Relaxed surfaces of ZnTiNb2O8 (C2/c)

Miller indices refer to the conventional cell with roughly a = 9.4 Å, b = 11.3 Å, c = 5.0 Å, beta = 91.0°. A slab's termination, or an adsorbate's site, needn't be the most stable one. Unless it was free, the lattice is the bulk crystal's, which may come from another functional.

A (201) slab with OH added as an adsorbate (1 H, 12 Nb, 49 O, 6 Ti and 6 Zn atoms, net moment 1 μB), relaxed in r2SCAN with the first 36 atoms held:
74
Lattice="8.8866 0 0 1.596 8.7421 0 0 0 26.1951" pbc="T T F"
O 4.7 1.414 6.147
O 1.773 7.961 6.91
O 5.817 3.563 7.278
O 3.802 6.194 7.381
O 7.849 6.051 7.543
Nb 4.328 2.144 7.642
Zn 3.711 8.232 7.585
O 2.424 1.478 7.802
O 9.005 3.518 7.88
Nb 9.549 6.966 7.886
O 5.739 8.058 7.909
Ti 7.172 4.295 8.064
O 3.178 3.728 8.596
Ti 3.697 5.563 8.93
O 8.562 8.174 8.933
Nb 1.379 2.747 8.993
O 1.646 5.911 9.014
O 5.245 1.493 9.193
Nb 6.7 7.316 9.182
O 5.765 5.526 9.28
Zn 7.323 1.327 9.533
O 0.406 1.194 9.555
O 7.162 3.308 9.623
O 3.641 7.551 9.625
O 7.997 5.853 10.482
O 2.834 1.47 10.635
O 1.111 3.603 10.721
O 6.242 8.147 10.772
Zn 1.133 5.771 10.99
Nb 3.22 8.697 11.025
Ti 4.632 1.555 11.104
Nb 6.818 4.54 11.121
O 3.211 5.367 11.152
O 6.634 1.045 11.371
O 5.05 3.334 11.355
O 1.431 7.778 11.375
O 0.535 1.352 12.341
O 5.74 5.616 12.298
O 7.776 3.601 12.371
Nb 7.693 0.161 12.604
Ti 0.904 3.166 12.612
Nb 3.965 4.657 12.639
O 3.945 8.015 12.581
Zn 6.195 7.581 12.671
O 4.423 1.06 12.937
O 9.746 5.232 12.956
O 2.716 3.173 13.056
O 8.171 7.497 13.081
O 3.57 5.801 14.038
O 5.136 3.418 14.092
O 7.208 1.311 14.157
O 1.641 7.797 14.248
Zn 7.109 3.482 14.262
O 9.166 3.159 14.549
O 5.638 7.596 14.53
Ti 3.526 7.782 14.517
Nb 9.252 6.148 14.553
Nb 4.088 1.939 14.653
O 7.453 5.318 15.003
O 2.284 0.801 15.076
Ti 6.978 0.541 15.801
O 2.977 3.099 15.776
O 1.45 5.534 15.816
O 8.205 7.513 15.801
O 5.271 1.326 15.958
Zn 3.303 5.044 16.003
Nb 6.19 6.577 15.993
Nb 1.07 2.347 16.078
O 4 7.015 16.27
O 5.19 5.051 16.421
O 8.517 1.063 16.548
O 0.902 3.283 17.496
O 6.409 7.442 17.683
H 5.642 7.46 18.267

A (201) slab with OH added as an adsorbate (1 H, 12 Nb, 49 O, 6 Ti and 6 Zn atoms, net moment 1 μB), relaxed in r2SCAN with the first 36 atoms held:
74
Lattice="8.8866 0 0 1.596 8.7421 0 0 0 26.1951" pbc="T T F"
O 4.7 1.414 6.147
O 1.773 7.961 6.91
O 5.817 3.563 7.278
O 3.802 6.194 7.381
O 7.849 6.051 7.543
Nb 4.328 2.144 7.642
Zn 3.711 8.232 7.585
O 2.424 1.478 7.802
O 9.005 3.518 7.88
Nb 9.549 6.966 7.886
O 5.739 8.058 7.909
Ti 7.172 4.295 8.064
O 3.178 3.728 8.596
Ti 3.697 5.563 8.93
O 8.562 8.174 8.933
Nb 1.379 2.747 8.993
O 1.646 5.911 9.014
O 5.245 1.493 9.193
Nb 6.7 7.316 9.182
O 5.765 5.526 9.28
Zn 7.323 1.327 9.533
O 0.406 1.194 9.555
O 7.162 3.308 9.623
O 3.641 7.551 9.625
O 7.997 5.853 10.482
O 2.834 1.47 10.635
O 1.111 3.603 10.721
O 6.242 8.147 10.772
Zn 1.133 5.771 10.99
Nb 3.22 8.697 11.025
Ti 4.632 1.555 11.104
Nb 6.818 4.54 11.121
O 3.211 5.367 11.152
O 6.634 1.045 11.371
O 5.05 3.334 11.355
O 1.431 7.778 11.375
O 0.522 1.353 12.309
O 5.733 5.616 12.299
O 7.765 3.661 12.422
O 3.968 8.044 12.535
Nb 7.676 0.132 12.605
Ti 0.877 3.128 12.554
Nb 3.958 4.669 12.653
Zn 6.073 7.562 12.687
O 4.474 1.068 12.967
O 9.745 5.285 12.962
O 2.689 3.211 13.104
O 8.103 7.558 13.225
O 3.535 5.82 14.028
O 5.163 3.447 14.143
O 1.664 7.786 14.146
O 7.35 1.293 14.173
O 9.155 3.138 14.439
Zn 7.107 3.713 14.522
Nb 9.454 6.208 14.533
O 5.471 7.542 14.58
Nb 4.205 1.88 14.657
Ti 3.552 7.864 14.701
O 2.378 1.106 15.01
O 7.602 5.643 15.036
O 5.227 0.773 15.799
O 1.353 5.044 15.765
Ti 7.367 0.962 15.911
Nb 1.353 2.758 15.889
Nb 6.833 7.296 15.893
O 3.271 3.245 15.991
Zn 3.351 5.207 15.968
O 8.74 7.812 16.077
O 3.392 7.107 16.234
O 6.881 2.803 16.381
O 9.099 1.24 16.47
H 7.472 3.214 17.031
O 6.146 6.801 17.372
O 9.459 3.238 17.529

A (201) slab (12 Nb, 48 O, 6 Ti and 6 Zn atoms), relaxed in r2SCAN with the first 36 atoms held:
72
Lattice="8.8866 0 0 1.596 8.7421 0 0 0 26.1951" pbc="T T F"
O 4.7 1.414 6.147
O 1.773 7.961 6.91
O 5.817 3.563 7.278
O 3.802 6.194 7.381
O 7.849 6.051 7.543
Nb 4.328 2.144 7.642
Zn 3.711 8.232 7.585
O 2.424 1.478 7.802
O 9.005 3.518 7.88
Nb 9.549 6.966 7.886
O 5.739 8.058 7.909
Ti 7.172 4.295 8.064
O 3.178 3.728 8.596
Ti 3.697 5.563 8.93
O 8.562 8.174 8.933
Nb 1.379 2.747 8.993
O 1.646 5.911 9.014
O 5.245 1.493 9.193
Nb 6.7 7.316 9.182
O 5.765 5.526 9.28
Zn 7.323 1.327 9.533
O 0.406 1.194 9.555
O 7.162 3.308 9.623
O 3.641 7.551 9.625
O 7.997 5.853 10.482
O 2.834 1.47 10.635
O 1.111 3.603 10.721
O 6.242 8.147 10.772
Zn 1.133 5.771 10.99
Nb 3.22 8.697 11.025
Ti 4.632 1.555 11.104
Nb 6.818 4.54 11.121
O 3.211 5.367 11.152
O 6.634 1.045 11.371
O 5.05 3.334 11.355
O 1.431 7.778 11.375
O 0.531 1.32 12.339
O 7.835 3.61 12.324
O 5.747 5.617 12.32
O 3.968 8.031 12.543
Nb 7.651 0.116 12.574
Ti 0.949 3.1 12.59
Nb 3.957 4.699 12.67
Zn 6.046 7.626 12.704
O 9.824 5.248 12.923
O 4.47 1.052 12.974
O 2.747 3.184 13.061
O 8.069 7.545 13.216
O 7.309 1.347 14.073
O 5.175 3.462 14.14
O 3.537 5.847 14.068
Zn 7.146 3.328 14.161
O 10.303 7.874 14.416
O 9.226 3.16 14.502
Nb 9.367 6.084 14.513
Nb 4.199 1.91 14.702
O 5.536 7.484 14.678
O 7.508 5.223 14.759
Ti 3.484 7.833 14.765
O 2.403 0.926 15.096
Ti 7.292 0.36 15.631
O 5.462 1.138 15.813
O 1.442 5.345 15.787
Nb 6.516 6.428 15.807
O 3.153 3.177 15.894
Nb 1.248 2.509 16.055
Zn 3.467 5.165 16.109
O 8.214 7.347 16.154
O 3.388 7.204 16.315
O 8.645 1.094 16.421
O 5.407 5.426 16.777
O 0.87 3.257 17.541

A (201) slab (12 Nb, 48 O, 6 Ti and 6 Zn atoms), relaxed in HSE06+D4 with the first 36 atoms held:
72
Lattice="8.8866 0 0 1.596 8.7421 0 0 0 26.1951" pbc="T T F"
O 4.7 1.414 6.147
O 1.773 7.961 6.91
O 5.817 3.563 7.278
O 3.802 6.194 7.381
O 7.849 6.051 7.543
Nb 4.328 2.144 7.642
Zn 3.711 8.232 7.585
O 2.424 1.478 7.802
O 9.005 3.518 7.88
Nb 9.549 6.966 7.886
O 5.739 8.058 7.909
Ti 7.172 4.295 8.064
O 3.178 3.728 8.596
Ti 3.697 5.563 8.93
O 8.562 8.174 8.933
Nb 1.379 2.747 8.993
O 1.646 5.911 9.014
O 5.245 1.493 9.193
Nb 6.7 7.316 9.182
O 5.765 5.526 9.28
Zn 7.323 1.327 9.533
O 0.406 1.194 9.555
O 7.162 3.308 9.623
O 3.641 7.551 9.625
O 7.997 5.853 10.482
O 2.834 1.47 10.635
O 1.111 3.603 10.721
O 6.242 8.147 10.772
Zn 1.133 5.771 10.99
Nb 3.22 8.697 11.025
Ti 4.632 1.555 11.104
Nb 6.818 4.54 11.121
O 3.211 5.367 11.152
O 6.634 1.045 11.371
O 5.05 3.334 11.355
O 1.431 7.778 11.375
O 0.529 1.318 12.314
O 7.835 3.611 12.3
O 5.741 5.597 12.299
Nb 7.661 0.12 12.548
O 3.955 8.028 12.522
Ti 0.946 3.096 12.565
Nb 3.954 4.681 12.641
Zn 6.058 7.607 12.679
O 4.457 1.06 12.945
O 9.807 5.23 12.914
O 2.732 3.192 13.017
O 8.086 7.558 13.191
O 7.309 1.34 14.04
O 3.543 5.832 14.025
Zn 7.135 3.327 14.131
O 5.155 3.444 14.112
O 10.3 7.873 14.373
O 9.238 3.136 14.47
Nb 9.354 6.098 14.469
O 5.528 7.467 14.639
Nb 4.191 1.902 14.665
O 7.506 5.229 14.722
Ti 3.484 7.811 14.717
O 2.403 0.905 15.052
Ti 7.281 0.352 15.578
O 1.42 5.377 15.732
O 5.448 1.133 15.753
O 3.131 3.153 15.826
Nb 6.512 6.424 15.756
Nb 1.244 2.453 15.993
Zn 3.45 5.14 16.05
O 8.196 7.352 16.09
O 3.379 7.201 16.253
O 8.619 1.071 16.371
O 5.419 5.437 16.729
O 0.899 3.207 17.468

A (201) slab with OH added as an adsorbate (1 H, 12 Nb, 49 O, 6 Ti and 6 Zn atoms, net moment 1 μB), relaxed in HSE06+D4 with the first 36 atoms held:
74
Lattice="8.8866 0 0 1.596 8.7421 0 0 0 26.1951" pbc="T T F"
O 4.7 1.414 6.147
O 1.773 7.961 6.91
O 5.817 3.563 7.278
O 3.802 6.194 7.381
O 7.849 6.051 7.543
Nb 4.328 2.144 7.642
Zn 3.711 8.232 7.585
O 2.424 1.478 7.802
O 9.005 3.518 7.88
Nb 9.549 6.966 7.886
O 5.739 8.058 7.909
Ti 7.172 4.295 8.064
O 3.178 3.728 8.596
Ti 3.697 5.563 8.93
O 8.562 8.174 8.933
Nb 1.379 2.747 8.993
O 1.646 5.911 9.014
O 5.245 1.493 9.193
Nb 6.7 7.316 9.182
O 5.765 5.526 9.28
Zn 7.323 1.327 9.533
O 0.406 1.194 9.555
O 7.162 3.308 9.623
O 3.641 7.551 9.625
O 7.997 5.853 10.482
O 2.834 1.47 10.635
O 1.111 3.603 10.721
O 6.242 8.147 10.772
Zn 1.133 5.771 10.99
Nb 3.22 8.697 11.025
Ti 4.632 1.555 11.104
Nb 6.818 4.54 11.121
O 3.211 5.367 11.152
O 6.634 1.045 11.371
O 5.05 3.334 11.355
O 1.431 7.778 11.375
O 0.535 1.347 12.316
O 7.779 3.602 12.344
O 5.738 5.592 12.282
Nb 7.706 0.17 12.576
Ti 0.904 3.164 12.591
Nb 3.964 4.645 12.614
Zn 6.24 7.551 12.644
O 3.935 8.011 12.557
O 4.412 1.071 12.909
O 2.707 3.184 13.019
O 9.732 5.206 12.953
O 8.207 7.5 13.05
O 3.577 5.792 14.003
O 7.207 1.285 14.128
O 5.12 3.406 14.073
Zn 7.103 3.502 14.228
O 1.667 7.777 14.207
O 9.166 3.119 14.506
Nb 9.259 6.17 14.511
O 5.641 7.585 14.48
Ti 3.54 7.761 14.465
Nb 4.08 1.933 14.614
O 2.282 0.769 15.026
O 7.459 5.337 14.963
O 2.956 3.052 15.715
O 8.207 7.53 15.734
Ti 6.959 0.544 15.763
O 1.425 5.548 15.772
O 5.256 1.319 15.905
Zn 3.265 4.991 15.945
Nb 6.205 6.584 15.936
Nb 1.061 2.293 16.015
O 4.046 7.033 16.239
O 5.164 5.116 16.374
O 8.496 1.043 16.497
O 0.916 3.226 17.42
O 6.46 7.422 17.623
H 5.723 7.437 18.238
